Relaxed point defects in Pd2P2O7 (C2/c)

Each is one defect in a periodic cell, named by the atoms that it adds and removes. Nearby atoms may have rearranged, and its site needn't be the most stable one. Unless it was free, the lattice is the bulk crystal's, which may come from another functional.

One Pd vacancy (O42P12Pd11, charge -2), loosely relaxed in r2SCAN:
65
Lattice="-1.0732 5.3217 7.9427 5.5226 -2.6608 7.9384 6.5959 7.9825 -0.0043" pbc="T T T"
O 1.26 1.361 0.751
O 3.863 5.716 1.648
P 4.901 4.645 1.804
O 6.325 5.387 1.982
P 1.149 1.993 2.119
O 2.167 3.085 2.289
O 4.677 3.981 3.199
O 1.042 1.052 3.311
Pd 6.056 2.668 3.976
Pd 2.765 3.993 3.968
Pd 6.063 7.983 3.965
O 4.486 6.936 4.628
O 4.478 1.675 4.718
O 0.853 4.003 4.737
O 7.465 6.654 4.674
O 3.361 4.903 5.647
O 3.338 -0.398 5.658
P 4.393 0.655 5.824
P 4.379 5.995 5.821
O 5.833 5.218 5.855
O 5.799 10.579 5.954
P 0.626 3.341 6.133
P 7.221 5.953 6.056
O 8.289 4.912 6.225
O 1.666 2.272 6.29
O 4.158 1.308 7.233
O 7.099 1.683 7.185
O 4.266 6.625 7.189
O 7.117 6.937 7.196
O 0.484 4.306 7.268
Pd 5.523 2.663 7.939
Pd 8.819 3.985 7.915
Pd 5.547 7.964 7.899
Pd 2.229 1.34 7.962
Pd 12.1 5.345 7.965
O 6.89 4.017 8.644
O 3.973 9.003 8.611
O 3.949 3.643 8.695
O 10.529 6.366 8.68
O 6.895 9.33 8.669
O 9.355 8.391 9.646
O 2.748 5.707 9.672
P 3.782 4.692 9.784
P 10.423 7.351 9.819
O 5.25 5.389 9.924
O 5.215 0.106 10.021
P 6.656 4.67 10.054
P 6.679 9.994 10.068
O 7.711 5.723 10.222
O 7.721 11.053 10.231
O 6.568 3.65 11.16
O 3.646 3.972 11.209
O 10.183 6.652 11.203
O 6.568 9 11.194
Pd 4.993 2.658 11.913
Pd 1.72 4.015 11.902
Pd 8.257 6.636 11.917
O 6.332 6.673 12.613
O 10.003 9.627 12.623
O 8.853 7.573 13.588
P 9.895 8.632 13.749
O 4.725 5.256 13.897
P 6.191 5.956 14.038
O 7.225 4.941 14.151
O 9.676 9.297 15.148

One P vacancy (O42P11Pd12, charge -5), loosely relaxed in r2SCAN:
65
Lattice="-1.0732 5.3217 7.9427 5.5226 -2.6608 7.9384 6.5959 7.9825 -0.0043" pbc="T T T"
O 1.328 1.449 0.551
O 3.878 5.777 1.71
P 4.179 4.295 1.863
O 6.479 5.622 1.907
O 2.876 3.5 2.106
O 1.076 0.326 3.209
O 4.807 4.206 3.34
Pd 2.611 -0.825 3.527
Pd 6.024 7.787 3.983
Pd 2.901 4.055 4.06
O 0.887 3.917 4.664
O 4.559 1.941 4.767
O 7.185 6.435 4.862
O 4.338 6.87 4.895
O 3.227 -0.12 5.407
P 4.335 0.81 5.735
O 3.202 4.828 5.921
O 5.8 10.58 5.931
P 4.255 5.897 6.024
P 0.654 3.282 6.068
O 1.646 2.172 6.224
O 5.632 5.083 6.208
P 7.069 5.831 6.223
O 8.127 4.765 6.308
O 7.095 1.652 7.111
O 4.134 1.298 7.201
O 0.588 4.259 7.192
O 4.102 6.599 7.398
O 7.041 6.781 7.408
Pd -0.939 5.404 7.945
Pd 8.781 9.208 7.937
Pd 5.527 2.568 7.997
Pd 8.833 3.937 7.963
Pd 2.064 6.665 7.964
Pd 5.496 7.949 8.04
O 6.873 9.326 8.599
O 3.974 3.661 8.687
O 6.925 3.894 8.726
O 10.69 6.463 8.651
O 3.883 9.003 8.677
O 2.9 5.763 9.65
O 9.21 8.205 9.596
P 3.885 4.656 9.813
P 10.57 7.486 9.791
O 5.337 5.365 9.93
O 5.115 0.428 9.999
P 6.656 10.17 9.968
O 7.915 11.023 10.029
P 6.739 4.613 10.094
O 7.797 5.656 10.205
O 6.671 9.117 11.111
O 3.691 3.996 11.204
O 10.297 6.655 11.151
O 6.615 3.663 11.252
Pd 5.012 2.596 11.883
Pd 8.385 6.645 11.855
Pd 5.1 8.161 11.873
O 6.416 6.686 12.559
O 9.983 9.616 12.596
O 8.891 7.553 13.572
O 4.657 5.33 13.726
P 9.902 8.651 13.751
P 6.111 5.981 13.928
O 7.09 4.872 14.098
O 9.666 9.327 15.115

One P vacancy (O42P11Pd12, charge -3, atomic moments summing to 1.8 μB), loosely relaxed in r2SCAN:
65
Lattice="-1.0732 5.3217 7.9427 5.5226 -2.6608 7.9384 6.5959 7.9825 -0.0043" pbc="T T T"
O 1.359 1.325 0.674
O 3.936 5.794 1.717
P 4.949 4.702 1.855
O 2.484 3.111 2.387
O 1.107 0.487 3.346
O 4.819 4.128 3.298
Pd 2.613 -0.666 3.535
Pd 2.808 3.962 3.95
Pd 6.054 7.831 3.99
O 0.822 3.911 4.654
O 7.165 6.351 4.739
O 4.572 1.945 4.773
O 4.382 6.92 4.832
O 3.231 -0.105 5.437
P 4.349 0.819 5.758
O 3.18 4.89 5.771
P 4.239 5.926 5.946
O 5.784 10.567 5.968
P 0.636 3.287 6.066
P 7.053 5.824 6.147
O 1.652 2.199 6.233
O 5.607 5.104 6.175
O 8.107 4.756 6.298
O 4.15 1.32 7.219
O 7.1 1.64 7.158
O 0.564 4.277 7.185
O 4.05 6.635 7.326
O 7.037 6.841 7.275
Pd -0.952 5.406 7.94
Pd 8.805 9.219 7.926
Pd 5.543 2.583 8.001
Pd 8.831 3.965 7.957
Pd 2.059 6.634 7.994
Pd 5.484 7.933 7.969
O 6.877 9.292 8.604
O 3.982 3.654 8.664
O 6.935 3.902 8.732
O 10.697 6.44 8.68
O 3.925 8.997 8.697
O 2.885 5.738 9.63
O 9.208 8.203 9.578
P 3.89 4.642 9.795
P 10.576 7.497 9.798
O 5.298 10.749 9.829
O 5.326 5.363 9.929
O 5.112 0.452 9.969
P 6.735 10.062 9.965
O 7.719 11.17 9.995
P 6.731 4.61 10.108
O 7.794 5.648 10.232
O 6.694 9.107 11.136
O 3.642 3.987 11.18
O 10.311 6.691 11.18
O 6.588 3.645 11.253
Pd 4.974 2.597 11.881
Pd 8.39 6.639 11.879
Pd 5.125 8.11 11.911
O 6.427 6.664 12.594
O 9.972 9.607 12.602
O 8.871 7.556 13.596
O 4.66 5.33 13.755
P 9.894 8.643 13.756
P 6.117 5.975 13.97
O 7.076 4.851 14.156
O 9.666 9.341 15.126

One P vacancy (O42P11Pd12, charge -1, atomic moments summing to 1.8 μB), loosely relaxed in r2SCAN:
65
Lattice="-1.0732 5.3217 7.9427 5.5226 -2.6608 7.9384 6.5959 7.9825 -0.0043" pbc="T T T"
Pd 0.141 0.102 0.077
O 1.447 1.349 0.55
O 3.785 5.665 1.678
P 4.825 4.591 1.781
O 6.241 5.322 1.999
O 2.096 2.158 2.956
O 4.579 3.789 3.091
O 1.463 1.073 3.378
Pd 2.604 3.702 3.99
Pd 6.245 8.299 4.042
O 4.618 7.21 4.645
O 4.456 1.606 4.652
O 7.491 6.763 4.73
O 0.761 3.982 4.813
O 3.323 5.115 5.319
O 3.363 -0.466 5.639
P 4.381 6.108 5.65
P 4.376 0.627 5.801
O 5.782 5.316 5.818
O 5.714 10.587 6.047
P 7.2 6.018 6.077
P 0.567 3.273 6.185
O 1.581 2.17 6.26
O 8.23 4.947 6.258
O 4.11 6.652 7.102
O 4.136 1.297 7.183
O 7.143 1.646 7.181
O 7.046 6.956 7.247
O 0.54 4.204 7.358
Pd 5.546 2.605 7.941
Pd 2.136 6.577 7.855
Pd 5.457 7.978 7.888
Pd 8.79 9.237 7.948
Pd 8.803 4.021 7.953
O 3.869 9.034 8.501
O 3.968 3.633 8.613
O 6.892 3.988 8.66
O 6.833 9.294 8.67
O 10.751 6.492 8.772
O 2.802 5.682 9.548
O 9.267 8.311 9.61
P 3.842 4.629 9.737
P 10.628 7.61 9.833
O 5.264 5.359 9.923
O 5.199 0.533 9.969
P 6.696 4.636 10.078
P 6.615 9.958 10.066
O 7.754 5.68 10.243
O 7.629 11.047 10.227
O 3.605 3.959 11.133
O 6.571 3.621 11.183
O 6.534 8.974 11.207
O 10.336 6.909 11.269
Pd 4.971 2.64 11.909
Pd 1.693 3.977 11.894
Pd 8.356 6.717 11.885
Pd 4.959 7.922 11.85
O 6.38 6.65 12.587
O 9.983 9.702 12.69
O 8.787 7.673 13.603
P 9.846 8.711 13.816
O 4.739 5.259 13.858
P 6.163 5.986 13.986
O 7.189 4.905 14.113
O 9.652 9.394 15.208

One P vacancy (O42P11Pd12, charge -4, atomic moments summing to 0.9 μB), loosely relaxed in r2SCAN:
65
Lattice="-1.0732 5.3217 7.9427 5.5226 -2.6608 7.9384 6.5959 7.9825 -0.0043" pbc="T T T"
O 1.353 1.294 0.692
O 3.867 5.773 1.701
P 4.177 4.293 1.863
O 6.483 5.657 1.899
O 2.881 3.488 2.112
O 1.109 0.374 3.29
O 4.808 4.214 3.341
Pd 2.623 -0.823 3.538
Pd 6.174 2.848 3.933
Pd 6.038 7.773 3.954
Pd 2.901 4.061 4.058
O 0.883 3.921 4.661
O 4.568 1.945 4.766
O 7.179 6.411 4.827
O 4.363 6.903 4.877
O 3.231 -0.115 5.399
P 4.339 0.816 5.733
O 3.184 4.878 5.9
O 5.798 10.574 5.925
P 4.249 5.931 6.01
P 0.65 3.279 6.062
O 1.651 2.179 6.226
O 5.618 5.114 6.219
P 7.062 5.848 6.212
O 8.12 4.784 6.315
O 7.088 1.636 7.135
O 4.137 1.299 7.202
O 0.576 4.257 7.189
O 4.068 6.65 7.376
O 7.036 6.831 7.37
Pd 8.783 9.215 7.939
Pd 5.529 2.57 7.986
Pd 8.827 3.943 7.959
Pd -0.951 5.362 7.96
Pd 2.051 6.626 7.997
Pd 5.489 7.974 8.028
O 10.696 6.437 8.647
O 6.872 9.342 8.6
O 3.983 3.653 8.666
O 6.921 3.89 8.717
O 3.886 9.008 8.678
O 2.899 5.739 9.645
O 9.223 8.195 9.585
P 3.896 4.639 9.801
P 10.577 7.472 9.784
O 5.335 5.358 9.922
O 5.135 0.398 9.984
P 6.65 10.188 9.968
O 7.912 11.047 10.036
P 6.739 4.606 10.09
O 7.796 5.649 10.204
O 10.303 6.639 11.145
O 6.66 9.134 11.109
O 6.611 3.654 11.247
O 3.688 3.978 11.189
Pd 5.014 2.591 11.878
Pd 8.386 6.638 11.852
O 6.423 6.684 12.573
O 9.992 9.619 12.591
O 8.885 7.557 13.562
O 4.656 5.326 13.733
P 9.903 8.648 13.741
P 6.109 5.979 13.937
O 7.066 4.855 14.143
O 9.664 9.33 15.108

One P vacancy (O42P11Pd12, charge -2, atomic moments summing to 0.9 μB), loosely relaxed in r2SCAN:
65
Lattice="-1.0732 5.3217 7.9427 5.5226 -2.6608 7.9384 6.5959 7.9825 -0.0043" pbc="T T T"
Pd 0.133 0.12 0.114
O 1.434 1.406 0.504
O 3.794 5.657 1.689
P 4.839 4.586 1.78
O 6.252 5.329 1.987
O 1.892 2.164 2.924
O 4.621 3.77 3.076
O 1.485 1.071 3.601
Pd 2.623 3.611 3.993
Pd 6.269 8.33 4.016
O 4.476 1.588 4.627
O 7.502 6.716 4.724
O 4.615 7.156 4.666
O 0.748 4.009 4.821
O 3.354 5.039 5.382
O 3.385 -0.482 5.637
P 4.382 6.066 5.668
P 4.385 0.622 5.786
O 5.801 5.288 5.853
P 7.213 6.001 6.076
O 5.727 10.589 6.067
P 0.572 3.307 6.186
O 1.607 2.225 6.266
O 8.248 4.933 6.281
O 4.127 6.626 7.125
O 4.138 1.308 7.156
O 7.144 1.658 7.164
O 7.06 6.951 7.24
O 0.533 4.223 7.374
Pd 5.545 2.608 7.935
Pd 2.146 6.605 7.866
Pd 5.461 7.97 7.878
Pd 8.78 9.251 7.926
Pd 8.812 4.014 7.969
O 3.882 9.048 8.486
O 3.964 3.633 8.608
O 6.827 9.311 8.648
O 6.891 3.98 8.666
O 10.731 6.519 8.749
O 2.792 5.673 9.547
O 9.189 8.286 9.569
P 3.838 4.627 9.732
P 10.572 7.633 9.81
O 5.096 0.615 9.915
O 5.258 5.365 9.906
P 6.625 9.967 10.048
P 6.691 4.642 10.075
O 7.742 5.692 10.23
O 7.643 11.05 10.212
O 3.608 3.961 11.126
O 6.563 3.642 11.19
O 10.318 6.941 11.241
O 6.548 8.976 11.184
Pd 4.984 7.912 11.835
Pd 4.968 2.644 11.917
Pd 8.369 6.725 11.871
Pd 8.297 11.936 11.894
O 6.397 6.643 12.581
O 9.986 9.701 12.714
O 8.802 7.658 13.61
P 9.856 8.7 13.831
O 4.753 5.261 13.856
P 6.176 5.987 13.981
O 7.212 4.919 14.113
O 9.663 9.38 15.225

One interstitial O atom (O43P12Pd12, charge -2), loosely relaxed in r2SCAN:
67
Lattice="-1.0732 5.3217 7.9427 5.5226 -2.6608 7.9384 6.5959 7.9825 -0.0043" pbc="T T T"
Pd 6.57 7.948 0.063
O 1.316 1.339 0.787
O 3.73 5.719 1.747
P 4.798 4.684 1.878
O 6.183 5.459 2.062
P 1.108 1.988 2.204
O 2.218 2.997 2.339
O 4.634 3.949 3.245
O 1.048 0.968 3.313
Pd 2.722 -1.272 3.967
Pd 2.739 3.91 4.021
Pd 5.981 8.066 4.011
O 4.624 1.235 4.051
O 0.829 3.866 4.739
O 4.394 6.99 4.711
O 7.397 6.721 4.773
P 4.422 0.775 5.498
O 3.326 -0.26 5.578
O 3.283 4.903 5.67
P 4.309 5.981 5.817
O 5.746 5.271 5.939
O 5.757 10.561 6.045
P 7.159 6.018 6.137
P 0.621 3.254 6.182
O 8.216 4.973 6.322
O 4.322 2.004 6.362
O 1.59 2.169 6.449
O 7.143 1.767 7.057
O 0.502 4.365 7.194
O 4.086 6.618 7.234
O 6.979 6.958 7.302
Pd 5.543 2.756 7.733
Pd 8.773 4.01 7.99
Pd 2.159 6.626 7.959
Pd 5.397 8.007 7.984
O 3.914 0.262 8.218
Pd 8.68 9.034 8.246
O 3.945 3.655 8.562
O 6.876 3.927 8.726
O 3.832 9.062 8.652
O 6.683 9.402 8.733
O 10.617 5.96 9.1
O 2.741 5.626 9.579
P 10.397 7.416 9.592
P 3.803 4.58 9.735
O 5.225 5.311 9.943
O 9.007 8.084 9.908
O 5.264 0.088 10.095
P 6.656 4.601 10.115
P 6.55 10.078 10.127
O 7.581 11.158 10.225
O 7.709 5.641 10.263
O 3.56 3.849 11.097
O 6.536 3.603 11.24
O 10.242 6.794 11.307
O 6.501 9.153 11.316
Pd 4.992 7.882 11.736
Pd 4.965 2.575 11.935
Pd 8.35 6.644 11.909
O 6.379 6.559 12.52
O 9.973 9.62 12.687
O 8.824 7.564 13.639
P 9.867 8.618 13.81
O 4.707 5.305 13.852
P 6.136 5.998 13.962
O 7.152 4.929 14.222
O 9.628 9.291 15.203

One interstitial O atom (O43P12Pd12, charge -1, atomic moments summing to 0.9 μB), loosely relaxed in r2SCAN:
67
Lattice="-1.0732 5.3217 7.9427 5.5226 -2.6608 7.9384 6.5959 7.9825 -0.0043" pbc="T T T"
Pd 6.556 7.949 0.056
O 1.305 1.339 0.778
O 3.722 5.7 1.739
P 4.795 4.671 1.878
O 6.18 5.455 2.056
P 1.115 1.985 2.197
O 2.207 3.005 2.342
O 1.044 0.967 3.308
O 4.635 3.949 3.253
Pd 2.73 -1.278 3.974
O 4.625 1.237 4.034
Pd 2.744 3.912 4.033
Pd 6.004 8.033 3.994
O 4.42 6.984 4.704
O 0.838 3.875 4.767
O 7.408 6.722 4.774
P 4.428 0.779 5.477
O 3.331 -0.253 5.583
O 3.299 4.906 5.675
P 4.323 5.984 5.823
O 5.763 5.284 5.969
O 5.76 10.546 6.042
P 7.174 6.031 6.148
P 0.612 3.254 6.2
O 8.232 4.99 6.338
O 4.32 2.002 6.355
O 1.592 2.179 6.489
O 7.137 1.766 7.056
O 0.473 4.359 7.222
O 4.089 6.633 7.232
O 7.006 7 7.297
Pd 5.537 2.745 7.731
Pd 8.769 3.989 7.987
Pd 2.161 6.623 7.951
Pd 5.401 8.008 7.982
O 3.894 0.352 8.25
Pd 8.686 9.028 8.256
O 3.936 3.621 8.577
O 6.872 3.915 8.728
O 3.837 9.04 8.658
O 6.695 9.39 8.751
O 10.543 6.053 8.941
O 2.735 5.613 9.567
P 3.798 4.569 9.736
P 10.39 7.423 9.656
O 5.219 5.304 9.932
O 9.007 8.12 9.94
O 5.253 0.083 10.082
P 6.647 4.595 10.115
P 6.545 10.081 10.145
O 7.583 11.155 10.229
O 7.702 5.642 10.252
O 3.56 3.849 11.107
O 6.536 3.608 11.249
O 10.239 6.726 11.24
O 6.499 9.161 11.335
Pd 4.994 7.885 11.736
Pd 4.971 2.582 11.946
Pd 8.341 6.621 11.894
O 6.388 6.566 12.517
O 9.982 9.612 12.686
O 8.832 7.549 13.615
O 4.709 5.309 13.844
P 9.87 8.608 13.804
P 6.14 5.999 13.959
O 7.156 4.931 14.22
O 9.628 9.274 15.203

One interstitial Pd atom (O42P12Pd13, charge +2), relaxed in r2SCAN:
67
Lattice="-1.0732 5.3217 7.9427 5.5226 -2.6608 7.9384 6.5959 7.9825 -0.0043" pbc="T T T"
Pd 6.586 7.991 0.035
O 1.388 1.301 0.763
O 3.893 5.737 1.624
P 4.927 4.655 1.812
P 1.269 1.925 2.194
O 2.354 2.938 2.329
O 4.689 4.029 3.226
O 1.101 0.919 3.301
Pd 6.034 2.646 3.958
Pd 2.759 3.98 3.974
Pd 6.058 7.972 3.974
O 7.381 6.516 4.586
O 4.443 1.633 4.668
O 0.829 3.931 4.723
O 4.419 7.044 4.652
O 3.164 5.023 5.617
O 3.306 -0.43 5.668
P 4.354 0.651 5.801
O 5.636 5.193 5.824
P 4.25 6.034 5.755
P 7.08 5.78 5.909
O 5.757 10.568 6.007
P 0.591 3.303 6.137
O 8.081 4.688 6.143
O 1.625 2.221 6.325
O 7.027 6.796 7.09
O 4.136 1.32 7.217
O 7.11 1.678 7.216
O 4.131 6.653 7.188
O 0.48 4.309 7.262
Pd 5.52 2.648 7.943
Pd 8.777 3.939 7.889
Pd 2.222 6.639 7.946
Pd 8.817 6.639 7.944
Pd 5.526 7.947 7.913
Pd 2.262 1.358 7.999
O 3.963 8.97 8.63
O 3.929 3.619 8.669
O 6.903 3.976 8.67
O 6.942 9.244 8.701
O 10.608 6.48 8.798
O 2.793 5.694 9.611
O 9.555 8.59 9.74
P 3.835 4.635 9.786
O 5.266 5.358 9.906
O 5.283 10.695 9.878
P 10.557 7.499 9.977
O 5.405 0.105 10.061
P 6.685 4.645 10.085
P 6.689 9.956 10.085
O 7.734 5.724 10.22
O 7.758 11 10.214
O 6.597 3.662 11.218
O 3.632 3.996 11.205
O 6.551 8.983 11.225
O 10.258 6.767 11.302
Pd 5.006 2.653 11.932
Pd 8.267 6.672 11.931
Pd 8.296 11.929 11.896
O 6.334 6.622 12.624
O 10.011 9.625 12.608
O 8.804 7.603 13.612
P 9.874 8.646 13.743
O 4.7 5.26 13.923
P 6.131 5.984 14.043
O 7.173 4.924 14.219
O 9.622 9.354 15.13

One interstitial Pd atom (O42P12Pd13, charge +1, atomic moments summing to 1 μB), loosely relaxed in r2SCAN:
67
Lattice="-1.0732 5.3217 7.9427 5.5226 -2.6608 7.9384 6.5959 7.9825 -0.0043" pbc="T T T"
Pd 6.623 7.974 0.049
O 1.405 1.305 0.776
O 3.895 5.759 1.653
P 4.919 4.67 1.829
O 6.351 5.382 1.958
P 1.276 1.929 2.203
O 2.374 2.93 2.336
O 4.692 4.034 3.242
O 1.11 0.918 3.308
Pd 6.041 2.65 3.957
Pd 2.759 3.979 3.974
Pd 6.057 7.971 3.973
O 4.451 1.627 4.648
O 7.373 6.514 4.602
O 4.409 7.042 4.643
O 0.826 3.925 4.709
O 3.144 5.029 5.612
O 3.311 -0.423 5.659
P 4.242 6.029 5.746
P 4.356 0.656 5.793
O 5.612 5.178 5.802
P 7.058 5.785 5.935
O 5.762 10.558 5.988
P 0.599 3.287 6.121
O 8.036 4.669 6.153
O 1.623 2.198 6.296
O 6.951 6.802 7.088
O 4.148 1.342 7.193
O 7.105 1.665 7.218
O 4.113 6.651 7.174
O 0.505 4.28 7.252
Pd 5.519 2.649 7.943
Pd 8.772 3.9 7.889
Pd 2.222 6.64 7.946
Pd 8.818 6.639 7.942
Pd 5.491 7.964 7.898
Pd 2.268 1.397 7.999
O 3.94 8.997 8.642
O 3.934 3.632 8.67
O 6.891 3.956 8.694
O 6.925 9.255 8.694
O 10.686 6.476 8.797
O 2.797 5.699 9.617
O 9.601 8.611 9.73
P 3.836 4.638 9.791
O 5.264 5.362 9.924
P 10.579 7.495 9.949
O 5.429 0.12 10.084
P 6.684 4.641 10.094
P 6.683 9.955 10.077
O 7.73 5.719 10.229
O 7.748 11.002 10.218
O 6.588 3.668 11.238
O 3.624 3.992 11.205
O 6.556 8.983 11.222
O 10.264 6.767 11.282
Pd 4.998 2.648 11.933
Pd 8.278 6.672 11.925
Pd 8.285 11.929 11.902
O 6.341 6.627 12.626
O 10.006 9.621 12.608
O 8.814 7.599 13.608
P 9.88 8.646 13.751
O 4.702 5.257 13.907
P 6.13 5.981 14.04
O 7.169 4.92 14.215
O 9.638 9.344 15.135

One interstitial P atom (O42P13Pd12, charge +3), loosely relaxed in r2SCAN:
67
Lattice="-1.0732 5.3217 7.9427 5.5226 -2.6608 7.9384 6.5959 7.9825 -0.0043" pbc="T T T"
Pd 6.58 7.933 0.104
O 1.4 1.247 0.788
O 3.847 5.712 1.609
P 4.915 4.643 1.791
O 6.325 5.386 1.933
P 1.26 1.938 2.176
O 2.28 3.019 2.258
O 4.675 4.001 3.193
O 1.093 1.028 3.355
Pd 2.758 3.991 3.931
Pd 6.09 8.028 4.065
O 7.401 6.571 4.603
O 4.444 7.056 4.646
O 4.452 1.635 4.654
O 0.828 3.964 4.673
O 3.19 5.016 5.573
O 3.324 -0.447 5.653
P 4.285 6.018 5.736
P 4.35 0.646 5.784
O 5.672 5.188 5.787
P 7.091 5.86 5.948
O 5.772 10.615 6.005
P 0.61 3.361 6.104
O 8.133 4.775 6.127
O 1.651 2.299 6.303
O 6.982 6.822 7.123
O 4.118 1.3 7.203
O 7.117 1.725 7.152
O 0.488 4.418 7.186
O 4.137 6.635 7.169
Pd 8.777 3.89 7.836
Pd 5.49 2.631 7.896
Pd 2.235 6.641 7.931
Pd 5.497 7.975 7.867
Pd 2.22 1.356 7.951
O 6.893 3.919 8.642
P 8.8 6.057 8.571
O 3.935 8.999 8.581
O 6.9 9.292 8.642
O 3.949 3.644 8.667
O 10.409 6.159 9.146
O 2.842 5.745 9.605
O 9.419 8.412 9.689
P 3.85 4.656 9.776
O 5.328 0.054 9.923
O 5.33 5.385 9.887
P 6.677 4.598 10.024
P 6.673 9.971 10.046
O 7.87 5.69 10.065
P 10.506 7.489 10.101
O 7.733 11.02 10.203
O 6.685 3.746 11.238
O 3.658 4.038 11.2
O 6.548 8.966 11.166
O 10.3 6.898 11.501
Pd 5.036 2.704 11.928
Pd 4.967 7.962 11.873
Pd 8.293 11.95 11.887
Pd 8.298 6.722 11.981
O 6.356 6.605 12.58
O 10.028 9.665 12.593
O 8.78 7.674 13.645
P 9.899 8.688 13.729
O 4.714 5.268 13.91
P 6.137 5.983 14.017
O 7.187 4.936 14.209
O 9.64 9.363 15.134

One interstitial P atom (O42P13Pd12, charge +2, atomic moments summing to 1 μB), loosely relaxed in r2SCAN:
67
Lattice="-1.0732 5.3217 7.9427 5.5226 -2.6608 7.9384 6.5959 7.9825 -0.0043" pbc="T T T"
O 1.414 1.266 0.791
O 3.866 5.702 1.655
P 4.919 4.647 1.826
O 6.341 5.38 1.951
P 1.255 1.96 2.171
O 2.269 3.045 2.266
O 4.701 3.995 3.232
O 1.08 1.048 3.348
Pd 2.768 4.003 3.938
Pd 6.07 8.036 4.03
O 7.374 6.587 4.544
O 4.425 7.072 4.648
O 4.465 1.635 4.663
O 0.843 3.962 4.652
O 3.321 -0.447 5.643
O 3.183 5.028 5.587
P 4.274 6.034 5.738
P 4.349 0.64 5.783
O 5.658 5.217 5.78
P 7.089 5.883 5.904
O 5.813 10.572 5.94
P 0.635 3.334 6.074
O 8.108 4.798 6.069
O 1.682 2.279 6.264
O 6.991 6.878 7.053
O 4.111 1.289 7.199
O 7.093 1.734 7.175
O 0.523 4.376 7.167
O 4.139 6.652 7.172
Pd 8.763 3.868 7.809
Pd 2.219 1.352 7.932
Pd 5.447 2.627 7.932
Pd 5.504 7.981 7.874
Pd 2.243 6.657 7.951
Pd 5.56 13.26 8
P 8.777 5.951 8.557
O 3.954 8.979 8.634
O 6.902 9.298 8.628
O 3.931 3.679 8.699
O 6.788 3.891 8.745
O 10.434 6.154 9.08
O 2.824 5.77 9.64
O 9.422 8.419 9.658
P 3.833 4.684 9.815
O 5.319 0.05 9.897
O 5.295 5.411 9.982
P 10.493 7.47 10.043
P 6.684 9.965 10.038
P 6.639 4.592 10.095
O 7.851 5.65 10.118
O 7.746 11.013 10.193
O 6.569 8.949 11.147
O 3.636 4.036 11.227
O 6.651 3.781 11.344
O 10.282 6.882 11.445
Pd 5.026 2.701 11.948
Pd 4.982 7.964 11.885
Pd 8.28 11.946 11.879
Pd 8.295 6.715 11.984
O 10.039 9.605 12.529
O 6.359 6.62 12.608
O 8.815 7.664 13.644
P 9.943 8.676 13.713
O 4.717 5.268 13.917
P 6.135 5.997 14.038
O 7.189 4.957 14.236
O 9.751 9.374 15.089

O in place of one Pd atom (O43P12Pd11, charge -2), loosely relaxed in r2SCAN:
66
Lattice="-1.0732 5.3217 7.9427 5.5226 -2.6608 7.9384 6.5959 7.9825 -0.0043" pbc="T T T"
O 1.466 1.381 0.693
O 3.859 5.676 1.64
P 4.922 4.643 1.818
P 1.174 2.01 2.045
O 6.343 5.369 1.955
O 2.182 3.116 2.292
O 1.051 1.06 3.228
O 4.703 3.999 3.231
Pd 2.757 3.972 3.973
Pd 6.054 8.072 3.96
O 4.5 1.634 4.636
O 7.445 6.667 4.649
O 0.851 3.897 4.696
O 4.48 6.989 4.663
O 3.33 -0.39 5.602
O 3.37 4.9 5.644
P 4.385 0.653 5.778
P 4.389 5.982 5.778
O 5.821 5.258 5.9
P 7.241 5.989 6.043
O 5.803 10.563 5.995
O 1.621 2.088 6.206
P 0.67 3.276 6.163
O 8.277 4.927 6.213
O 4.162 1.335 7.162
O 7.113 1.647 7.188
O 0.669 4.254 7.246
O 4.184 6.618 7.19
O 7.125 6.975 7.179
Pd 5.54 2.648 7.922
Pd 8.832 3.966 7.899
Pd 2.247 6.63 7.932
Pd 5.542 7.958 7.921
Pd 8.841 9.247 7.937
O 10.365 6.662 8.186
O 6.905 3.994 8.648
O 3.971 3.654 8.653
O 3.963 8.941 8.659
O 6.915 9.259 8.691
O 10.925 5.727 9.317
O 2.83 5.709 9.628
P 10.46 7.235 9.698
O 9.411 8.365 9.656
O 5.263 0.053 9.803
P 3.861 4.64 9.788
O 5.285 5.366 9.939
P 6.714 4.635 10.063
P 6.69 9.973 10.059
O 7.751 5.701 10.214
O 7.744 11.024 10.206
O 6.604 3.627 11.175
O 3.646 3.959 11.179
O 6.58 9.018 11.225
O 10.242 6.831 11.281
Pd 5.023 2.602 11.937
Pd 1.706 3.986 11.878
Pd 8.323 6.686 11.895
Pd 5.004 7.979 11.894
O 6.371 6.625 12.614
O 10.028 9.642 12.672
O 8.857 7.574 13.566
P 9.911 8.639 13.812
O 4.728 5.243 13.864
P 6.152 5.959 14.016
O 7.198 4.907 14.184
O 9.634 9.248 15.177
